Relaxed structures from a DFT study of the reaction O-H* + Mo(NtBu)2(NMe2)2 → O-Mo(NtBu)2(NMe2)* + HNMe2 (first ligand exchange) on α-cristobalite SiO2(101) with 4.9 single silanols per nm²

They can include metastable forms and reference structures, such as a clean host or a free molecule. Learned potentials proposed many of the starting structures, and made any amorphous part.

A slab (C10H39MoN3O64Si32), relaxed in r2SCAN+rVV10 with the first 40 atoms held:
149
Lattice="12.8567 0 0 -2.0524 12.6918 0 0 0 27.5" pbc="T T F"
H 7.08 2.814 6
H 3.353 5.987 6
H -0.375 9.16 6
H 8.755 12.333 6
H 1.73 0.184 6.474
H 10.859 3.357 6.474
H 7.132 6.53 6.474
H 3.405 9.703 6.474
O 5.86 1.102 7.332
O 2.133 4.275 7.332
O 11.262 7.448 7.332
O 7.535 10.621 7.332
Si 6.589 2.542 7.355
Si 2.862 5.715 7.355
Si -0.866 8.888 7.355
Si 8.264 12.061 7.355
Si 2.254 0.295 7.843
O 9.267 0.518 7.773
Si 11.383 3.467 7.843
O 5.539 3.691 7.773
Si 7.656 6.64 7.843
O 1.812 6.864 7.773
Si 3.929 9.813 7.843
O 10.941 10.037 7.773
O 0 2.816 7.898
O 9.129 5.989 7.898
O 5.402 9.162 7.898
O 1.675 12.335 7.898
Si 5.232 0.017 8.345
O 2.383 1.84 8.29
Si 1.505 3.19 8.345
O 11.512 5.013 8.29
Si 10.634 6.363 8.345
O 7.785 8.186 8.29
Si 6.907 9.536 8.345
O 4.058 11.358 8.29
O 7.806 2.577 8.414
O 4.078 5.75 8.414
O 0.351 8.923 8.414
O 9.481 12.096 8.414
Si 10.775 11.237 8.848
Si 9.108 1.72 8.853
O 10.408 2.679 8.863
Si 5.378 4.891 8.855
O 6.681 5.847 8.864
Si 1.65 8.065 8.852
O 2.954 9.018 8.864
O -0.775 12.188 8.866
O 5.242 0.66 9.83
O 1.523 3.838 9.817
O 10.671 7.001 9.825
O 6.935 10.166 9.828
O 10.523 10.658 10.333
O 8.949 1.15 10.358
O 5.19 4.321 10.357
O 1.457 7.491 10.351
O 0.126 2.123 11.237
O 9.219 5.316 11.218
O 1.772 11.646 11.19
Si 4.603 0.375 11.289
Si 0.877 3.56 11.261
Si 10.001 6.734 11.26
O 5.505 8.484 11.251
Si 6.282 9.907 11.275
O -0.165 4.744 11.615
O 8.975 7.929 11.604
O 5.26 11.104 11.62
O 3.587 1.566 11.696
Si 11.062 10.825 11.848
Si 9.426 1.355 11.894
Si 5.671 4.512 11.893
Si 1.933 7.686 11.887
O -0.327 10.173 11.965
O 7.15 3.909 12.124
O 3.407 7.075 12.12
O 10.9 0.752 12.159
O 9.534 2.92 12.283
O 5.782 6.074 12.291
O 2.044 9.244 12.294
Si 1.191 10.62 12.308
O -1.654 12.38 12.261
O 5.776 0.359 12.402
Si 12.46 1.088 12.379
O 2.051 3.604 12.363
Si 8.693 4.292 12.366
O 11.154 6.743 12.396
Si 4.95 7.454 12.378
O 7.452 9.922 12.393
Si -0.38 5.881 12.748
O 8.366 0.575 12.828
Si 3.349 2.735 12.798
O 4.641 3.714 12.849
O 0.889 6.879 12.829
Si 8.764 9.052 12.752
O 10.044 10.039 12.838
Si 5.071 12.234 12.77
O 1.307 11.361 13.717
O -0.129 1.763 13.842
O 8.906 5.007 13.821
O 5.117 8.145 13.847
H 0.802 1.781 14.121
O 2.919 2.16 14.245
H 9.81 4.964 14.164
O -0.715 5.176 14.18
H 8.693 7.394 14.249
H 6.023 8.242 14.169
O 8.447 8.325 14.176
O 4.966 11.548 14.236
H -0.34 4.301 14.332
H 4.565 10.674 14.282
H 3.48 1.56 14.805
H 6.67 1.278 15.118
H 2.794 8.041 15.098
H 5.561 2.66 15.196
Mo 1.351 11.641 15.615
H 10.596 10.869 15.739
C 6.148 1.957 15.79
H 1.166 7.833 15.77
H -0.84 9.824 15.817
N 4.23 0.472 16.005
C 2.228 7.888 16.017
N -0.473 11.859 16.227
H 0.009 0.554 16.3
H 6.894 2.526 16.349
C -1.327 10.683 16.283
H 4.565 9.286 16.402
N 2.063 10.259 16.389
H 2.533 6.934 16.453
H 1.608 1.202 16.721
C 0.953 0.337 16.813
C 5.26 1.169 16.759
H 4.557 12.181 16.883
C 2.498 9.031 17.004
H 3.913 2.833 17.128
C 3.995 9.112 17.316
H -1.576 10.422 17.32
C 6.104 0.181 17.558
C 4.531 2.138 17.7
H 4.334 8.173 17.757
H 0.731 0.169 17.875
H 4.2 9.923 18.015
H 6.856 0.716 18.142
H 0.631 8.76 18.072
H 3.421 12.298 18.24
H 5.258 2.715 18.276
C 1.697 8.827 18.294
H 3.892 1.588 18.393
H 2.009 7.904 18.787
H 1.859 9.661 18.978

A slab (C10H39MoN3O64Si32), relaxed in r2SCAN+rVV10 with the first 40 atoms held:
149
Lattice="12.8567 0 0 -2.0524 12.6918 0 0 0 27.5" pbc="T T F"
H 7.08 2.814 6
H 3.353 5.987 6
H -0.375 9.16 6
H 8.755 12.333 6
H 1.73 0.184 6.474
H 10.859 3.357 6.474
H 7.132 6.53 6.474
H 3.405 9.703 6.474
O 5.86 1.102 7.332
O 2.133 4.275 7.332
O 11.262 7.448 7.332
O 7.535 10.621 7.332
Si 6.589 2.542 7.355
Si 2.862 5.715 7.355
Si -0.866 8.888 7.355
Si 8.264 12.061 7.355
Si 2.254 0.295 7.843
O 9.267 0.518 7.773
Si 11.383 3.467 7.843
O 5.539 3.691 7.773
Si 7.656 6.64 7.843
O 1.812 6.864 7.773
Si 3.929 9.813 7.843
O 10.941 10.037 7.773
O 0 2.816 7.898
O 9.129 5.989 7.898
O 5.402 9.162 7.898
O 1.675 12.335 7.898
Si 5.232 0.017 8.345
O 2.383 1.84 8.29
Si 1.505 3.19 8.345
O 11.512 5.013 8.29
Si 10.634 6.363 8.345
O 7.785 8.186 8.29
Si 6.907 9.536 8.345
O 4.058 11.358 8.29
O 7.806 2.577 8.414
O 4.078 5.75 8.414
O 0.351 8.923 8.414
O 9.481 12.096 8.414
Si 10.776 11.238 8.847
Si 9.108 1.72 8.853
O 10.408 2.678 8.863
Si 5.377 4.89 8.852
O 6.68 5.846 8.864
Si 1.651 8.065 8.855
O 2.954 9.02 8.864
O -0.775 12.189 8.866
O 5.249 0.656 9.832
O 1.521 3.838 9.817
O 10.674 7.005 9.823
O 6.918 10.174 9.827
O 5.187 4.298 10.345
O 10.528 10.66 10.333
O 8.949 1.149 10.356
O 1.465 7.497 10.358
O 0.133 2.122 11.245
O 9.228 5.313 11.208
O 1.77 11.647 11.193
Si 4.603 0.375 11.285
Si 0.88 3.562 11.265
Si 10.003 6.734 11.257
O 5.497 8.493 11.251
Si 6.271 9.918 11.28
O -0.162 4.745 11.621
O 8.968 7.922 11.599
O 5.254 11.113 11.649
O 3.583 1.568 11.678
Si 11.062 10.823 11.849
Si 9.429 1.354 11.89
Si 5.679 4.499 11.875
Si 1.938 7.69 11.897
O -0.327 10.175 11.976
O 7.159 3.899 12.105
O 3.412 7.079 12.136
O 10.902 0.747 12.153
O 5.789 6.065 12.244
O 9.546 2.92 12.276
O 2.042 9.248 12.308
Si 1.19 10.624 12.315
O -1.657 12.376 12.271
O 5.764 0.366 12.412
Si 12.459 1.088 12.384
O 2.061 3.611 12.361
Si 8.699 4.289 12.354
O 11.155 6.748 12.394
Si 4.963 7.445 12.372
O 7.453 9.929 12.385
Si 8.756 9.049 12.744
O 8.368 0.583 12.828
Si 3.357 2.736 12.781
O 4.655 3.704 12.843
Si -0.379 5.885 12.752
O 0.891 6.882 12.834
O 10.044 10.026 12.828
Si 5.066 12.252 12.791
O 1.321 11.388 13.718
O -0.138 1.765 13.846
O 8.903 5.005 13.81
O 5.169 8.093 13.848
H 0.789 1.779 14.131
H 6.081 8.239 14.134
O 2.923 2.149 14.225
H 9.804 4.965 14.158
O -0.722 5.18 14.183
H 8.684 7.397 14.247
O 8.427 8.324 14.167
H -0.356 4.302 14.333
O 4.97 11.621 14.279
H 4.328 10.927 14.469
H 3.438 1.512 14.768
H 10.249 11.356 15
H 3.051 7.919 15.084
H 11.336 9.058 15.138
Mo 1.327 11.441 15.64
H 5.935 0.228 15.949
H 1.459 7.821 15.864
C 2.536 7.857 16.042
C 10.198 11.383 16.088
C 11.263 9.108 16.226
H 4.93 9.201 16.187
N 2.492 10.267 16.221
N -0.271 11.133 16.238
N 3.879 0.54 16.328
H 5.489 1.893 16.346
H 9.236 10.97 16.398
H 10.254 12.423 16.413
H 2.84 6.931 16.535
H 10.307 8.674 16.525
C 5.288 0.839 16.576
H -0.786 8.518 16.662
C -1.515 10.564 16.698
H 1.965 1.16 16.943
C 2.894 9.064 16.916
H 3.216 2.415 17.013
C 4.409 9.132 17.141
C 3.01 1.351 17.177
H 5.546 0.664 17.628
H 4.753 8.234 17.659
H 4.665 10.005 17.744
H 1.087 8.924 18.095
H 3.185 1.13 18.237
C -1.565 10.645 18.226
C 2.164 8.984 18.257
H 10.347 10.234 18.588
H -1.491 11.683 18.554
H -0.745 10.082 18.672
H 2.482 8.096 18.809
H 2.375 9.867 18.863

A slab (C10H39MoN3O64Si32), relaxed in r2SCAN+rVV10 with the first 40 atoms held:
149
Lattice="12.8567 0 0 -2.0524 12.6918 0 0 0 27.5" pbc="T T F"
H 7.08 2.814 6
H 3.353 5.987 6
H -0.375 9.16 6
H 8.755 12.333 6
H 1.73 0.184 6.474
H 10.859 3.357 6.474
H 7.132 6.53 6.474
H 3.405 9.703 6.474
O 5.86 1.102 7.332
O 2.133 4.275 7.332
O 11.262 7.448 7.332
O 7.535 10.621 7.332
Si 6.589 2.542 7.355
Si 2.862 5.715 7.355
Si -0.866 8.888 7.355
Si 8.264 12.061 7.355
Si 2.254 0.295 7.843
O 9.267 0.518 7.773
Si 11.383 3.467 7.843
O 5.539 3.691 7.773
Si 7.656 6.64 7.843
O 1.812 6.864 7.773
Si 3.929 9.813 7.843
O 10.941 10.037 7.773
O 0 2.816 7.898
O 9.129 5.989 7.898
O 5.402 9.162 7.898
O 1.675 12.335 7.898
Si 5.232 0.017 8.345
O 2.383 1.84 8.29
Si 1.505 3.19 8.345
O 11.512 5.013 8.29
Si 10.634 6.363 8.345
O 7.785 8.186 8.29
Si 6.907 9.536 8.345
O 4.058 11.358 8.29
O 7.806 2.577 8.414
O 4.078 5.75 8.414
O 0.351 8.923 8.414
O 9.481 12.096 8.414
Si 10.775 11.238 8.849
Si 9.108 1.72 8.853
O 10.407 2.678 8.863
Si 5.378 4.892 8.855
O 6.681 5.847 8.864
Si 1.65 8.066 8.855
O 2.955 9.018 8.864
O -0.775 12.189 8.865
O 5.251 0.644 9.834
O 1.525 3.837 9.819
O 10.663 7.003 9.824
O 6.937 10.168 9.825
O 10.526 10.665 10.338
O 8.94 1.153 10.356
O 5.188 4.33 10.361
O 1.456 7.501 10.359
O 0.097 2.137 11.224
O 9.194 5.333 11.22
O 5.473 8.504 11.239
O 1.747 11.66 11.223
Si 4.595 0.377 11.287
Si 0.861 3.567 11.257
Si 9.984 6.747 11.258
Si 6.261 9.922 11.262
O 3.586 1.591 11.642
O -0.172 4.76 11.603
O 8.961 7.947 11.596
O 5.249 11.134 11.585
Si 9.403 1.368 11.895
Si 5.655 4.529 11.901
Si 1.913 7.706 11.9
Si 11.044 10.841 11.86
O -0.347 10.194 12.001
O 3.389 7.101 12.147
O 10.875 0.765 12.168
O 7.131 3.932 12.151
O 9.514 2.934 12.276
O 5.756 6.093 12.298
O 2.018 9.26 12.313
O -1.677 12.4 12.264
O 5.756 0.378 12.414
Si 12.436 1.107 12.374
O 2.027 3.596 12.373
Si 8.679 4.309 12.373
O 11.137 6.752 12.394
Si 4.934 7.48 12.38
O 7.417 9.931 12.394
Si 1.169 10.64 12.354
Si -0.397 5.889 12.744
Si 8.737 9.067 12.746
O 8.336 0.595 12.825
Si 3.339 2.732 12.763
O 4.617 3.724 12.848
O 0.87 6.888 12.835
O 10.01 10.059 12.833
Si 5.051 12.241 12.757
O -0.147 1.802 13.827
O 8.91 5.019 13.827
O 5.142 8.192 13.839
O 1.312 11.37 13.765
H 0.78 1.788 14.115
O 2.921 2.087 14.193
H 9.819 4.983 14.157
O -0.738 5.165 14.166
H 6.057 8.218 14.155
O 8.405 8.333 14.165
H 4.826 10.534 14.158
O 4.926 11.493 14.191
H -0.39 4.274 14.295
H 8.696 7.418 14.258
H 3.455 1.414 14.653
H 5.591 2.286 15.104
H 10.242 12.25 15.155
H 10.069 10.554 15.632
H 6.681 1.023 15.702
Mo 1.306 11.465 15.697
C 6.009 1.828 16.003
C 10.13 11.577 16.005
N 4.203 0.234 16.203
H 4.058 9.016 16.214
N -0.34 11.345 16.27
H 4.11 10.783 16.361
H 6.586 2.592 16.529
H 3.47 2.856 16.458
H 1.917 7.855 16.52
N 2.19 9.934 16.489
H 9.197 11.82 16.518
H 0.816 1.154 16.628
C 3.624 9.882 16.728
H 0.448 8.806 16.808
C 4.904 1.283 16.917
C 1.516 8.754 17.004
C -1.544 11.728 16.966
C 3.949 2.408 17.328
C 0.623 0.477 17.462
H 11.05 9.743 17.805
H 3.829 9.778 17.802
H 4.505 3.186 17.856
H 4.193 12.578 17.899
H 12.554 0.786 17.952
H 3.174 2.027 17.994
H 1.681 8.655 18.085
H 1.445 0.566 18.174
C 5.529 0.661 18.172
C -1.711 10.772 18.154
H 6.05 1.428 18.749
H 10.246 11.032 18.715
H 4.754 0.215 18.799
H -0.85 10.838 18.822

A slab (C10H39MoN3O64Si32), relaxed in r2SCAN+rVV10 with the first 40 atoms held:
149
Lattice="12.8567 0 0 -2.0524 12.6918 0 0 0 27.5" pbc="T T F"
H 7.08 2.814 6
H 3.353 5.987 6
H -0.375 9.16 6
H 8.755 12.333 6
H 1.73 0.184 6.474
H 10.859 3.357 6.474
H 7.132 6.53 6.474
H 3.405 9.703 6.474
O 5.86 1.102 7.332
O 2.133 4.275 7.332
O 11.262 7.448 7.332
O 7.535 10.621 7.332
Si 6.589 2.542 7.355
Si 2.862 5.715 7.355
Si -0.866 8.888 7.355
Si 8.264 12.061 7.355
Si 2.254 0.294 7.843
O 9.266 0.518 7.774
Si 11.383 3.467 7.843
O 5.539 3.691 7.774
Si 7.656 6.64 7.843
O 1.812 6.864 7.774
Si 3.929 9.813 7.843
O 10.942 10.037 7.774
O 0 2.816 7.898
O 9.129 5.989 7.898
O 5.402 9.162 7.898
O 1.675 12.335 7.898
Si 5.232 0.017 8.345
O 2.383 1.84 8.29
Si 1.505 3.19 8.345
O 11.512 5.013 8.29
Si 10.634 6.363 8.345
O 7.785 8.186 8.29
Si 6.907 9.536 8.345
O 4.058 11.358 8.29
O 7.806 2.577 8.414
O 4.078 5.75 8.414
O 0.351 8.923 8.414
O 9.48 12.096 8.414
Si 10.775 11.238 8.847
Si 9.108 1.72 8.853
O 10.408 2.678 8.863
Si 5.377 4.89 8.853
O 6.679 5.846 8.865
Si 1.651 8.065 8.855
O 2.954 9.019 8.864
O -0.775 12.189 8.866
O 5.249 0.657 9.831
O 1.52 3.839 9.817
O 10.674 7.006 9.822
O 6.918 10.174 9.827
O 5.187 4.3 10.347
O 10.527 10.66 10.333
O 8.95 1.15 10.357
O 1.465 7.497 10.358
O 0.136 2.122 11.246
O 9.229 5.311 11.207
O 1.771 11.647 11.191
Si 4.603 0.375 11.285
Si 0.88 3.562 11.265
Si 10.003 6.733 11.256
O 5.498 8.493 11.251
Si 6.272 9.917 11.28
O -0.163 4.743 11.624
O 8.966 7.92 11.598
O 5.255 11.112 11.65
O 3.583 1.567 11.68
Si 11.062 10.822 11.849
Si 9.43 1.356 11.892
Si 5.679 4.499 11.877
Si 1.939 7.69 11.896
O -0.326 10.175 11.973
O 7.159 3.9 12.106
O 3.412 7.08 12.137
O 10.903 0.75 12.155
O 5.788 6.065 12.248
O 9.545 2.921 12.28
O 2.042 9.249 12.307
Si 1.19 10.624 12.312
O -1.658 12.375 12.272
O 5.765 0.367 12.411
Si 12.461 1.088 12.386
O 2.064 3.614 12.358
Si 8.7 4.29 12.355
O 11.155 6.748 12.393
Si 4.963 7.446 12.374
O 7.454 9.929 12.385
Si 8.756 9.046 12.742
O 8.37 0.583 12.829
Si 3.357 2.736 12.782
O 4.656 3.701 12.845
Si -0.38 5.886 12.752
O 0.891 6.882 12.833
O 10.045 10.022 12.826
Si 5.067 12.252 12.791
O 1.32 11.389 13.715
O -0.134 1.765 13.848
O 8.904 5.011 13.809
O 5.168 8.096 13.85
H 0.795 1.784 14.128
H 6.08 8.24 14.136
O 2.917 2.15 14.224
H 9.806 4.971 14.157
O -0.722 5.185 14.185
H 8.681 7.393 14.243
O 8.426 8.32 14.165
H -0.355 4.307 14.337
O 4.968 11.621 14.279
H 4.331 10.921 14.462
H 3.424 1.511 14.774
H 10.216 11.33 14.99
H 3.049 7.929 15.081
H 11.33 9.045 15.134
Mo 1.308 11.437 15.637
H 5.91 0.241 15.924
H 1.454 7.813 15.85
C 2.529 7.856 16.035
C 10.173 11.368 16.077
C 11.249 9.098 16.222
H 4.914 9.217 16.207
N 2.466 10.264 16.23
N -0.293 11.128 16.224
N 3.855 0.541 16.32
H 5.461 1.899 16.349
H 9.214 10.956 16.399
H 10.23 12.411 16.391
H 2.838 6.929 16.524
H 10.292 8.661 16.515
C 5.265 0.841 16.564
H -0.801 8.513 16.664
C -1.535 10.556 16.688
H 1.943 1.156 16.942
C 2.873 9.059 16.92
H 3.195 2.409 17.025
C 2.988 1.344 17.178
C 4.385 9.136 17.156
H 5.531 0.65 17.611
H 4.732 8.235 17.668
H 4.631 10.005 17.769
H 1.058 8.901 18.084
H 3.162 1.112 18.236
C -1.582 10.643 18.216
C 2.133 8.965 18.255
H -1.512 11.683 18.539
H 10.333 10.23 18.582
H -0.759 10.085 18.662
H 2.451 8.074 18.801
H 2.335 9.844 18.87

A slab (C10H39MoN3O64Si32), relaxed in r2SCAN+rVV10 with the first 40 atoms held:
149
Lattice="12.8567 0 0 -2.0524 12.6918 0 0 0 27.5" pbc="T T F"
H 7.08 2.814 6
H 3.353 5.987 6
H -0.375 9.16 6
H 8.755 12.333 6
H 1.73 0.184 6.474
H 10.859 3.357 6.474
H 7.132 6.53 6.474
H 3.405 9.703 6.474
O 5.86 1.102 7.332
O 2.133 4.275 7.332
O 11.262 7.448 7.332
O 7.535 10.621 7.332
Si 6.589 2.542 7.355
Si 2.862 5.715 7.355
Si -0.866 8.888 7.355
Si 8.264 12.061 7.355
Si 2.254 0.294 7.843
O 9.266 0.518 7.774
Si 11.383 3.467 7.843
O 5.539 3.691 7.774
Si 7.656 6.64 7.843
O 1.812 6.864 7.774
Si 3.929 9.813 7.843
O 10.942 10.037 7.774
O 0 2.816 7.898
O 9.129 5.989 7.898
O 5.402 9.162 7.898
O 1.675 12.335 7.898
Si 5.232 0.017 8.345
O 2.383 1.84 8.29
Si 1.505 3.19 8.345
O 11.512 5.013 8.29
Si 10.634 6.363 8.345
O 7.785 8.186 8.29
Si 6.907 9.536 8.345
O 4.058 11.358 8.29
O 7.806 2.577 8.414
O 4.078 5.75 8.414
O 0.351 8.923 8.414
O 9.48 12.096 8.414
Si 10.778 11.239 8.848
Si 9.106 1.719 8.853
O 10.407 2.675 8.863
Si 5.376 4.892 8.859
O 6.681 5.845 8.865
Si 1.648 8.068 8.856
O 2.957 9.015 8.864
O -0.774 12.192 8.864
O 5.278 0.643 9.828
O 1.537 3.834 9.822
O 10.636 6.995 9.831
O 6.966 10.141 9.833
O 10.555 10.673 10.341
O 8.925 1.145 10.353
O 5.172 4.34 10.367
O 1.419 7.545 10.368
O 0.064 2.169 11.216
O 1.77 11.65 11.226
Si 4.611 0.372 11.267
Si 0.864 3.577 11.259
O 9.18 5.356 11.282
Si 9.979 6.767 11.285
O 5.467 8.523 11.289
Si 6.29 9.921 11.274
O 5.292 11.164 11.526
O 3.586 1.581 11.58
O -0.144 4.787 11.604
O 8.977 7.982 11.637
Si 9.394 1.361 11.889
Si 5.631 4.524 11.911
Si 1.909 7.716 11.903
Si 11.068 10.885 11.86
O -0.325 10.237 12.037
O 10.868 0.756 12.145
O 7.107 3.916 12.137
O 3.379 7.079 12.067
O -1.646 12.451 12.238
O 9.496 2.928 12.262
O 5.723 6.08 12.34
O 5.761 0.379 12.405
Si 12.419 1.129 12.36
O 2.02 3.558 12.391
Si 8.65 4.298 12.395
O 11.154 6.764 12.395
Si 4.909 7.473 12.397
O 2.03 9.265 12.371
O 7.427 9.926 12.422
Si 1.197 10.655 12.378
Si 3.339 2.685 12.737
Si 5.057 12.225 12.726
O 8.345 0.578 12.839
O 4.596 3.699 12.85
Si -0.386 5.902 12.755
Si 8.782 9.112 12.79
O 10.024 10.142 12.839
O 0.877 6.908 12.853
O -0.2 1.819 13.822
O 1.299 11.466 13.78
O 8.813 4.936 13.883
O 5.118 8.092 13.886
H 5.054 9.049 13.99
H 3.223 0.961 14.137
H 0.713 1.791 14.14
O 3.008 1.906 14.132
O 4.88 11.369 14.076
H 9.717 5.094 14.186
O -0.711 5.164 14.172
H -0.439 4.243 14.254
O 8.682 8.45 14.264
H 8.135 7.663 14.353
H 1.82 11.154 14.562
H 1.351 8.751 14.954
H 2.841 8.14 15.688
C 1.839 8.52 15.901
Mo 4.294 11.529 15.916
H 7.363 2.4 15.992
H 0.039 10.597 16.066
H 8.029 10.58 16.098
N 2.692 10.785 16.12
H 8.276 0.908 16.231
H 4.896 2.351 16.163
H 6.649 8.46 16.275
N 6.184 0.709 16.379
H 1.261 7.733 16.39
H 4.109 0.835 16.631
C 7.408 1.472 16.574
C 4.997 1.446 16.771
C 1.909 9.76 16.799
N 5.498 10.762 16.898
C 0.502 10.331 17.017
C 7.891 10.751 17.166
C 6.555 8.635 17.346
H 7.905 11.825 17.36
H -0.128 9.588 17.51
H 7.549 1.731 17.631
C 6.566 10.139 17.638
H 0.545 11.222 17.646
H 5.625 8.179 17.69
H 8.726 10.29 17.697
H 5.062 1.746 17.825
H 7.39 8.15 17.856
H 3.549 9.005 17.988
C 2.547 9.406 18.141
H 1.944 8.658 18.658
H 2.625 10.293 18.773
C 6.351 10.404 19.13
H 6.353 11.477 19.33
H 5.395 9.992 19.458
H 7.15 9.938 19.711
